Relaxed structures: R-3 CaPdF6(01-12) on Cmc21 Si2N2O(100)

1 cell of CaPdF6(01-12) on 1 of Si2N2O(100), with [2-1-10] along [001]; the film is strained by −3.8% and −4.1% in the plane and +1.5% along its normal. The learned potential PET-MAD placed the film on the substrate, for up to three pairs of terminations. DFT then relaxed up to 6 Å on each side of the interface, with the rest of the substrate held and the rest of the film rigid, and the same atoms of each slab alone.

The interface (5 Ca, 30 F, 20 N, 10 O, 5 Pd and 20 Si atoms), relaxed in r2SCAN+rVV10:
90
Lattice="4.8488 0 0 0 5.4893 0 0 0 56" pbc="T T F"
O 0.34 1.614 7.339
Si 0.057 1.877 8.808
N 3.216 2.065 9.38
N 0.759 3.452 9.404
Si 2.4 3.494 9.367
N 3.203 4.841 9.898
N 0.746 0.736 9.996
Si 2.412 0.851 10.299
Si 0.031 4.72 10.307
O 2.706 1.145 11.871
O 0.224 4.321 11.872
Si 2.423 0.83 13.441
Si 4.848 4.659 13.441
N 0.749 0.682 13.803
N 3.174 4.807 13.803
N 3.174 2.062 14.38
N 0.749 3.427 14.38
Si 4.848 1.915 14.742
Si 2.423 3.575 14.742
O 0.255 1.574 16.31
O 2.679 3.915 16.31
Si 4.848 1.915 17.878
Si 2.423 3.575 17.878
N 3.174 2.062 18.24
N 0.749 3.427 18.24
N 0.749 0.682 18.817
N 3.174 4.807 18.817
Si 2.423 0.83 19.179
Si 4.848 4.659 19.179
O 2.679 1.171 20.747
O 0.255 4.319 20.747
Si 2.423 0.83 22.315
Si 4.848 4.659 22.315
N 0.749 0.682 22.677
N 3.174 4.807 22.677
N 3.174 2.062 23.254
N 0.749 3.427 23.254
Si 4.848 1.915 23.616
Si 2.423 3.575 23.616
O 0.295 1.59 25.186
O 2.644 3.943 25.167
Si 2.429 3.565 26.733
Si 0.01 1.901 26.767
N 3.171 2.048 27.024
N 0.766 3.414 27.167
N 3.18 4.819 27.61
N 0.775 0.676 27.731
Si 4.82 4.683 27.993
Si 2.48 0.857 28.103
O 2.966 1.198 29.552
F 4.757 4.3 29.611
F 0.931 2.17 30.942
F 2.081 4.645 30.921
Pd 0.468 3.882 31.595
Ca 2.823 1.15 31.713
F 4.794 0.121 32.236
F 3.695 3.118 32.288
F 1.198 3.477 33.313
F 2.086 0.829 33.867
F 4.496 1.316 34.807
F 3.497 4.281 34.862
Pd 2.943 0.488 35.529
Ca 0.514 3.235 35.512
F 2.369 2.174 36.181
F 1.391 5.149 36.233
F 3.772 0.162 37.22
F 4.554 2.969 37.644
F 2.085 3.476 38.631
F 1.107 0.96 38.681
Pd 0.526 2.646 39.342
Ca 2.95 5.392 39.342
F 4.793 4.332 40
F 3.816 1.817 40.052
F 1.347 2.32 41.039
F 2.13 5.127 41.463
F 4.51 0.145 42.45
F 3.531 3.118 42.5
Ca 0.525 2.061 43.161
Pd 2.951 4.804 43.161
F 2.402 1.017 43.822
F 1.394 3.975 43.871
F 3.832 4.473 44.824
F 4.776 1.839 45.372
F 1.317 5.162 46.335
F 2.353 2.21 46.379
Ca 3.263 4.141 46.93
Pd 0.784 1.365 47.056
F 4.066 0.532 47.747
F 0.24 3.06 47.783
F 1.645 0.882 48.654

The strained slab of R-3 CaPdF6(01-12) alone (5 Ca, 30 F and 5 Pd atoms), relaxed in r2SCAN+rVV10:
40
Lattice="4.8488 0 0 0 5.4893 0 0 0 32" pbc="T T F"
F 4.226 4.434 6.69
F 0.799 2.256 7.542
F 1.799 4.778 7.604
Pd 0.233 3.938 8.279
Ca 2.584 1.164 8.432
F 3.517 3.084 8.948
F 4.538 0.135 9.006
F 1.093 3.426 9.957
F 2.038 0.809 10.551
F 4.468 1.303 11.501
F 3.462 4.261 11.551
Ca 0.51 3.229 12.148
Pd 2.916 0.473 12.214
F 2.343 2.161 12.859
F 1.365 5.135 12.91
F 3.746 0.149 13.897
F 4.528 2.956 14.321
F 2.059 3.463 15.308
F 1.081 0.947 15.358
Pd 0.5 2.633 16.019
Ca 2.924 5.379 16.019
F 3.79 1.804 16.729
F 4.767 4.319 16.678
F 1.321 2.307 17.716
F 2.104 5.114 18.14
F 4.484 0.132 19.127
F 3.505 3.105 19.177
Ca 0.499 2.048 19.838
Pd 2.925 4.791 19.838
F 2.376 1.004 20.499
F 1.368 3.962 20.548
F 3.806 4.459 21.501
F 4.75 1.825 22.049
F 1.291 5.149 23.012
F 2.327 2.196 23.056
Ca 3.237 4.127 23.607
Pd 0.759 1.351 23.733
F 4.04 0.519 24.424
F 0.214 3.047 24.46
F 1.619 0.869 25.331
